Relaxed structures from a DFT study of CH2CC adsorbed on Ni(111)

They can include metastable forms and reference structures, such as a clean host or a free molecule. Learned potentials proposed many of the starting structures, and made any amorphous part.

A slab (C3H2Ni64, net moment 38.8 μB), relaxed in rev-vdW-DF2 with the first 32 atoms held:
69
Lattice="9.8909 0 0 -4.9455 8.5658 0 0 0 22.5" pbc="T T F"
Ni 0 0 6
Ni 2.473 0 6
Ni 4.946 0 6
Ni 7.418 0 6
Ni -1.236 2.141 6
Ni 1.236 2.141 6
Ni 3.709 2.141 6
Ni 6.182 2.141 6
Ni -2.473 4.283 6
Ni 0 4.283 6
Ni 2.473 4.283 6
Ni 4.946 4.283 6
Ni -3.709 6.424 6
Ni -1.236 6.424 6
Ni 1.236 6.424 6
Ni 3.709 6.424 6
Ni 0 1.428 8.019
Ni 2.473 1.428 8.019
Ni 4.946 1.428 8.019
Ni 7.418 1.428 8.019
Ni -1.236 3.569 8.019
Ni 1.236 3.569 8.019
Ni 3.709 3.569 8.019
Ni 6.182 3.569 8.019
Ni -2.473 5.71 8.019
Ni 0 5.71 8.019
Ni 2.473 5.71 8.019
Ni 4.946 5.71 8.019
Ni -3.709 7.852 8.019
Ni -1.236 7.852 8.019
Ni 1.236 7.852 8.019
Ni 3.709 7.852 8.019
Ni 3.716 0.703 10.025
Ni 6.188 0.706 10.028
Ni 8.661 0.704 10.025
Ni 0.014 2.848 10.041
Ni 2.471 2.846 10.043
Ni 4.949 2.852 10.023
Ni 7.427 2.853 10.023
Ni -1.228 4.989 10.033
Ni 1.242 4.989 10.023
Ni 3.712 4.987 10.031
Ni 6.187 5 10.022
Ni -2.465 7.141 10.027
Ni 0.016 7.124 10.049
Ni 2.466 7.123 10.049
Ni 4.948 7.141 10.028
Ni 1.243 0.734 10.058
Ni 3.761 2.11 12.005
Ni 6.191 2.13 12.027
Ni 8.621 2.112 12.003
Ni 4.983 4.275 12.019
Ni 7.398 4.279 12.018
Ni -3.702 6.425 12.024
Ni -1.263 6.44 12.021
Ni 3.749 6.438 12.021
Ni -4.94 8.562 12.03
Ni -2.462 8.562 12.03
Ni 0.01 8.56 12.026
Ni 2.479 8.559 12.027
Ni -0.08 4.261 12.057
Ni 2.572 4.262 12.055
Ni 1.247 2.1 12.208
Ni 1.244 6.446 12.158
C 1.247 5 13.27
C 1.244 3.693 13.569
C 1.247 2.422 14.186
H 0.324 2.077 14.665
H 2.169 2.084 14.67

A slab (C3H2Ni64, net moment 38.5 μB), relaxed in rev-vdW-DF2 with the first 32 atoms held:
69
Lattice="9.8909 0 0 -4.9455 8.5658 0 0 0 22.5" pbc="T T F"
Ni 0 0 6
Ni 2.473 0 6
Ni 4.946 0 6
Ni 7.418 0 6
Ni -1.236 2.141 6
Ni 1.236 2.141 6
Ni 3.709 2.141 6
Ni 6.182 2.141 6
Ni -2.473 4.283 6
Ni 0 4.283 6
Ni 2.473 4.283 6
Ni 4.946 4.283 6
Ni -3.709 6.424 6
Ni -1.236 6.424 6
Ni 1.236 6.424 6
Ni 3.709 6.424 6
Ni 0 1.428 8.019
Ni 2.473 1.428 8.019
Ni 4.946 1.428 8.019
Ni 7.418 1.428 8.019
Ni -1.236 3.569 8.019
Ni 1.236 3.569 8.019
Ni 3.709 3.569 8.019
Ni 6.182 3.569 8.019
Ni -2.473 5.71 8.019
Ni 0 5.71 8.019
Ni 2.473 5.71 8.019
Ni 4.946 5.71 8.019
Ni -3.709 7.852 8.019
Ni -1.236 7.852 8.019
Ni 1.236 7.852 8.019
Ni 3.709 7.852 8.019
Ni 1.234 0.706 10.02
Ni 3.715 0.71 10.025
Ni 6.187 0.706 10.039
Ni -0.004 2.849 10.021
Ni 2.473 2.85 10.021
Ni 4.952 2.849 10.029
Ni 7.426 2.856 10.032
Ni 1.242 4.996 10.025
Ni 3.713 4.996 10.029
Ni 6.192 4.996 10.03
Ni 0.001 7.134 10.031
Ni 2.476 7.136 10.04
Ni 4.956 7.135 10.032
Ni 8.639 0.698 10.055
Ni -1.226 5.013 10.052
Ni -2.45 7.129 10.053
Ni 2.441 0.021 12.006
Ni -1.227 2.141 12.027
Ni 1.237 2.134 12.023
Ni 3.7 2.156 12.017
Ni 6.19 2.176 12.025
Ni 0.01 4.233 12.006
Ni -2.465 4.28 12.032
Ni 2.491 4.256 12.017
Ni 4.957 4.28 12.027
Ni -3.7 6.419 12.031
Ni 3.751 6.4 12.027
Ni -4.933 8.561 12.027
Ni 7.464 0.018 12.144
Ni 4.891 0.053 12.055
Ni 1.259 6.338 12.056
Ni -1.256 6.405 12.217
C 1.285 7.868 13.273
C 0.156 7.222 13.583
C -0.946 6.581 14.191
H -0.776 5.614 14.675
H -1.706 7.208 14.67

A slab (C3H2Ni64, net moment 38 μB), relaxed in rev-vdW-DF2 with the first 32 atoms held:
69
Lattice="9.8909 0 0 -4.9455 8.5658 0 0 0 22.5" pbc="T T F"
Ni 0 0 6
Ni 2.473 0 6
Ni 4.946 0 6
Ni 7.418 0 6
Ni -1.236 2.141 6
Ni 1.236 2.141 6
Ni 3.709 2.141 6
Ni 6.182 2.141 6
Ni -2.473 4.283 6
Ni 0 4.283 6
Ni 2.473 4.283 6
Ni 4.946 4.283 6
Ni -3.709 6.424 6
Ni -1.236 6.424 6
Ni 1.236 6.424 6
Ni 3.709 6.424 6
Ni 0 1.428 8.019
Ni 2.473 1.428 8.019
Ni 4.946 1.428 8.019
Ni 7.418 1.428 8.019
Ni -1.236 3.569 8.019
Ni 1.236 3.569 8.019
Ni 3.709 3.569 8.019
Ni 6.182 3.569 8.019
Ni -2.473 5.71 8.019
Ni 0 5.71 8.019
Ni 2.473 5.71 8.019
Ni 4.946 5.71 8.019
Ni -3.709 7.852 8.019
Ni -1.236 7.852 8.019
Ni 1.236 7.852 8.019
Ni 3.709 7.852 8.019
Ni 1.244 0.679 9.979
Ni 6.192 0.721 10.037
Ni 0.006 2.865 10.014
Ni 2.498 2.861 10.011
Ni -1.237 4.997 10.018
Ni 1.236 5.001 10.034
Ni 3.696 4.984 10.047
Ni 6.179 4.978 10.026
Ni -2.47 7.125 10.019
Ni 0.001 7.147 10.034
Ni 2.481 7.149 10.035
Ni 4.939 7.124 10.024
Ni 3.713 0.734 10.06
Ni 8.671 0.744 10.07
Ni 4.945 2.84 10.069
Ni 7.442 2.846 10.071
Ni 1.309 1.999 11.895
Ni 4.967 0.021 12.041
Ni 7.449 0.035 12.043
Ni 4.948 4.283 12.024
Ni 7.397 4.305 12.027
Ni -1.243 6.448 12.027
Ni 3.701 6.414 12.033
Ni 6.176 6.408 12.024
Ni 1.247 6.476 12.026
Ni -2.444 8.502 12.005
Ni 4.953 8.507 12.014
Ni 6.213 2.146 12.054
Ni 2.428 4.288 12.111
Ni -0.037 4.393 12.069
Ni 3.718 2.138 12.267
Ni -1.129 2.197 12.264
C 0.36 2.989 13.226
C 1.699 3.097 13.516
C 2.881 2.51 14.091
H 2.737 1.553 14.615
H 3.588 3.182 14.591

A slab (C3H2Ni64, net moment 38.8 μB), relaxed in rev-vdW-DF2 with the first 32 atoms held:
69
Lattice="9.8909 0 0 -4.9455 8.5658 0 0 0 22.5" pbc="T T F"
Ni 0 0 6
Ni 2.473 0 6
Ni 4.946 0 6
Ni 7.418 0 6
Ni -1.236 2.141 6
Ni 1.236 2.141 6
Ni 3.709 2.141 6
Ni 6.182 2.141 6
Ni -2.473 4.283 6
Ni 0 4.283 6
Ni 2.473 4.283 6
Ni 4.946 4.283 6
Ni -3.709 6.424 6
Ni -1.236 6.424 6
Ni 1.236 6.424 6
Ni 3.709 6.424 6
Ni 0 1.428 8.019
Ni 2.473 1.428 8.019
Ni 4.946 1.428 8.019
Ni 7.418 1.428 8.019
Ni -1.236 3.569 8.019
Ni 1.236 3.569 8.019
Ni 3.709 3.569 8.019
Ni 6.182 3.569 8.019
Ni -2.473 5.71 8.019
Ni 0 5.71 8.019
Ni 2.473 5.71 8.019
Ni 4.946 5.71 8.019
Ni -3.709 7.852 8.019
Ni -1.236 7.852 8.019
Ni 1.236 7.852 8.019
Ni 3.709 7.852 8.019
Ni 1.242 0.717 10.022
Ni 3.718 0.706 10.032
Ni 6.187 0.707 10.023
Ni 8.658 0.705 10.031
Ni 4.962 2.841 10.049
Ni 7.411 2.84 10.049
Ni 0.003 2.858 10.028
Ni 2.48 2.858 10.027
Ni -1.23 4.986 10.025
Ni 3.716 4.986 10.025
Ni 6.188 4.989 10.028
Ni -2.464 7.136 10.023
Ni 0.014 7.13 10.041
Ni 2.472 7.129 10.043
Ni 4.949 7.135 10.023
Ni 1.243 5.017 10.058
Ni 1.243 2.142 12.024
Ni -1.196 2.155 12.021
Ni 3.683 2.157 12.021
Ni -2.466 4.277 12.027
Ni 0.005 4.279 12.03
Ni 2.483 4.279 12.03
Ni 4.956 4.277 12.026
Ni -3.7 6.413 12.027
Ni -1.27 6.394 12.003
Ni 3.761 6.393 12.005
Ni -4.908 8.558 12.019
Ni -2.493 8.561 12.018
Ni -0.08 8.545 12.056
Ni 2.573 8.544 12.055
Ni 6.19 2.163 12.158
Ni 1.247 6.383 12.208
C 6.192 0.717 13.269
C 1.244 7.976 13.569
C 1.244 6.705 14.187
H 0.321 6.362 14.664
H 2.165 6.365 14.671
